Relaxed structures: Fddd TiGe2(001) on Pm-3m LaB6(111)

4 cells of TiGe2(001) on 3 of LaB6(111), with [1-10] along [1-21]; the film is strained by +2.5% and +1.3% in the plane and −0.7% along its normal. The learned potential PET-MAD placed the film on the substrate, for up to three pairs of terminations. DFT then relaxed up to 6 Å on each side of the interface, with the rest of the substrate held and the rest of the film rigid, and the same atoms of each slab alone.

The interface (90 B, 48 Ge, 15 La and 24 Ti atoms), relaxed in r2SCAN+rVV10:
177
Lattice="0 10.16 0 -8.7988 -5.08 0 0 0 38.4" pbc="T T F"
B -5.863 -0.931 7.604
B -6.671 0.463 7.608
B -5.057 0.465 7.602
B -0.805 0.463 7.608
B -8.796 4.149 7.604
B -2.93 4.149 7.604
B -7.99 5.545 7.602
B -3.738 5.543 7.608
B -2.124 5.545 7.602
La -2.94 -1.696 8.013
La -5.873 3.384 8.013
La -0.007 3.385 8.013
B -6.727 -3.883 8.334
B -5.865 -2.394 8.33
B -7.935 1.196 8.335
B -3.794 1.197 8.334
B -2.069 1.196 8.335
B -8.798 2.686 8.33
B -2.932 2.686 8.33
B -5.002 6.276 8.335
B -0.861 6.277 8.334
B -6.735 -2.884 9.813
B -4.998 -2.885 9.815
B -2.933 0.692 9.816
B -7.931 2.195 9.815
B -3.802 2.196 9.813
B -2.065 2.195 9.815
B -5.866 5.772 9.816
B 0 5.772 9.816
B -0.869 7.276 9.813
La -5.863 -0.006 10.371
La -8.796 5.074 10.371
La -2.93 5.074 10.371
B -7.92 -2.2 10.79
B -3.814 -2.2 10.79
B -2.935 -0.676 10.792
B -6.747 2.88 10.79
B -4.987 2.88 10.79
B -0.881 2.88 10.79
B -5.868 4.404 10.792
B -0.002 4.404 10.792
B -2.054 7.96 10.79
B -7.918 -1.185 12.235
B -3.813 -1.185 12.235
B -2.052 -1.185 12.235
B -5.866 2.37 12.235
B 0 2.37 12.235
B -6.746 3.895 12.235
B -4.985 3.895 12.235
B -0.88 3.895 12.235
B -2.933 7.45 12.235
La -5.866 -3.387 12.714
La -2.933 1.693 12.714
La 0 6.773 12.714
B -8.794 -4.064 13.199
B -6.748 -0.51 13.207
B -4.988 -0.511 13.208
B -5.868 1.016 13.205
B -7.913 4.572 13.2
B -3.814 4.575 13.203
B -2.053 4.576 13.201
B -2.931 6.1 13.204
B -0.876 9.648 13.202
B -5.867 -1.021 14.639
B -6.752 0.509 14.637
B -4.986 0.505 14.639
B -0.881 0.504 14.63
B -8.786 4.059 14.632
B -2.934 4.061 14.632
B -7.905 5.593 14.629
B -3.812 5.597 14.635
B -2.044 5.593 14.634
La -2.917 -1.657 15.24
La -5.834 3.378 15.235
La -0.03 3.36 15.199
B -5.862 -2.367 15.63
B -7.918 1.185 15.621
B -3.817 1.169 15.63
B -2.061 1.173 15.607
B -8.786 2.713 15.625
B -2.938 2.704 15.613
B -6.731 6.269 15.617
B -4.978 6.272 15.626
B -0.87 6.271 15.618
B -2.026 2.208 17.041
B -6.739 -2.865 17.083
B -8.781 0.679 17.081
B -2.924 0.651 17.091
B -7.905 2.213 17.08
B -3.831 2.213 17.076
B -5.868 5.753 17.083
B -4.963 7.28 17.082
B -0.886 7.283 17.077
La -0.01 0.049 17.321
La -2.9 5.019 17.348
La -5.825 0.026 17.356
B -0.85 2.89 17.966
B -7.912 -2.149 18.072
B -8.767 -0.688 18.08
B -2.916 -0.66 18.141
B -6.756 2.929 18.112
B -4.97 2.876 18.096
B -5.917 4.407 18.116
B -3.775 7.908 18.135
B -2.074 7.9 18.122
Ti -2.921 1.722 19.496
Ge -4.533 4.465 19.836
Ge -1.356 9.139 19.82
Ge -4.637 -1.304 19.865
Ge -6.134 1.747 19.871
Ge -0.043 1.747 19.867
Ge -1.356 4.363 19.864
Ti -7.383 -0.858 20.128
Ti -7.374 4.263 20.116
Ti -2.885 6.755 20.125
Ge -6.233 -3.426 20.212
Ge -0.055 6.711 20.158
Ge -2.326 0.391 21.938
Ge -3.654 2.96 21.936
Ti -5.185 0.395 22.067
Ti -0.722 3.017 22.099
Ge -8.2 -4.675 22.225
Ge -3.684 -2.115 22.189
Ge -6.598 2.993 22.17
Ti -5.157 5.452 22.221
Ge -2.241 5.451 22.246
Ti -0.806 8.097 22.224
Ge -6.644 -2.052 22.301
Ge -8.11 0.419 22.268
Ti -0.843 0.412 24.335
Ge -6.56 0.452 24.335
Ge -3.698 0.465 24.269
Ge -2.256 2.92 24.275
Ti -5.122 2.977 24.291
Ge -6.628 5.515 24.343
Ge -8.171 -2.144 24.363
Ti -5.143 -2.117 24.37
Ge -8.11 2.947 24.351
Ge -3.715 5.495 24.361
Ti -0.783 5.489 24.388
Ge -2.214 8.052 24.378
Ti -7.363 -3.385 26.496
Ge -5.926 -0.893 26.524
Ge -8.797 -0.799 26.523
Ti -2.964 -0.845 26.496
Ge -1.527 1.647 26.524
Ti -7.363 1.695 26.496
Ge -4.398 1.741 26.523
Ge -5.926 4.187 26.524
Ti -2.964 4.235 26.496
Ge -8.797 4.281 26.523
Ge -1.527 6.727 26.524
Ge -4.398 6.821 26.523
Ge -8.777 -3.328 28.633
Ge -4.377 -0.788 28.633
Ge -5.943 1.642 28.633
Ge -8.777 1.752 28.633
Ge -1.543 4.182 28.633
Ge -4.377 4.292 28.633
Ge -5.943 6.722 28.633
Ge -1.543 9.262 28.633
Ti -7.361 -0.842 28.713
Ti -2.961 1.698 28.713
Ti -7.361 4.237 28.713
Ti -2.961 6.777 28.713
Ti -5.16 0.424 30.7
Ti -0.76 2.964 30.7
Ti -5.16 5.504 30.7
Ti -0.76 8.044 30.7
Ge -8.178 -4.49 30.865
Ge -6.537 -2.267 30.856
Ge -3.778 -1.95 30.865
Ge -2.137 0.273 30.856
Ge -8.178 0.59 30.865
Ge -6.537 2.813 30.856
Ge -3.778 3.13 30.865
Ge -2.137 5.353 30.856

The strained slab of Fddd TiGe2(001) alone (48 Ge and 24 Ti atoms), relaxed in r2SCAN+rVV10:
72
Lattice="0 10.16 0 -8.7988 -5.08 0 0 0 24" pbc="T T F"
Ge -8.704 -3.585 6.493
Ge -5.951 -3.199 6.49
Ge -4.305 -1.045 6.493
Ge -1.552 -0.658 6.49
Ge -8.704 1.495 6.493
Ge -5.951 1.882 6.49
Ge -4.305 4.035 6.493
Ge -1.552 4.422 6.49
Ti -7.333 -0.854 6.686
Ti -2.933 1.686 6.686
Ti -7.333 4.226 6.686
Ti -2.933 6.766 6.686
Ti -5.132 0.417 8.63
Ti -0.733 2.957 8.63
Ti -5.132 5.497 8.63
Ti -0.733 8.037 8.63
Ge -8.096 -4.659 8.754
Ge -6.566 -2.13 8.752
Ge -3.696 -2.119 8.754
Ge -8.096 0.421 8.754
Ge -2.167 0.41 8.752
Ge -6.566 2.95 8.752
Ge -3.696 2.961 8.754
Ge -2.167 5.49 8.752
Ge -8.093 -2.115 10.889
Ti -5.132 -2.124 10.924
Ge -6.57 0.405 10.89
Ge -3.693 0.425 10.889
Ti -0.732 0.416 10.924
Ge -2.17 2.945 10.89
Ge -8.093 2.965 10.889
Ti -5.132 2.956 10.924
Ge -6.57 5.485 10.89
Ge -3.693 5.505 10.889
Ti -0.732 5.496 10.924
Ge -2.17 8.025 10.89
Ti -7.333 -3.395 13.058
Ge -5.896 -0.902 13.086
Ti -2.933 -0.855 13.058
Ge -8.767 -0.809 13.085
Ge -1.497 1.638 13.086
Ti -7.333 1.685 13.058
Ge -4.368 1.731 13.085
Ge -5.896 4.178 13.086
Ti -2.933 4.225 13.058
Ge -8.767 4.271 13.085
Ge -1.497 6.718 13.086
Ge -4.368 6.811 13.085
Ge -8.747 -3.337 15.195
Ge -4.347 -0.797 15.195
Ge -5.913 1.633 15.195
Ge -8.747 1.743 15.195
Ge -1.513 4.173 15.195
Ge -4.347 4.283 15.195
Ge -5.913 6.713 15.195
Ge -1.513 9.253 15.195
Ti -7.33 -0.852 15.275
Ti -2.931 1.688 15.275
Ti -7.33 4.228 15.275
Ti -2.931 6.768 15.275
Ti -5.13 0.414 17.262
Ti -0.73 2.954 17.262
Ti -5.13 5.495 17.262
Ti -0.73 8.034 17.262
Ge -8.147 -4.5 17.427
Ge -6.506 -2.276 17.418
Ge -3.748 -1.96 17.427
Ge -2.107 0.264 17.418
Ge -8.147 0.58 17.427
Ge -6.506 2.804 17.418
Ge -3.748 3.12 17.427
Ge -2.107 5.344 17.418
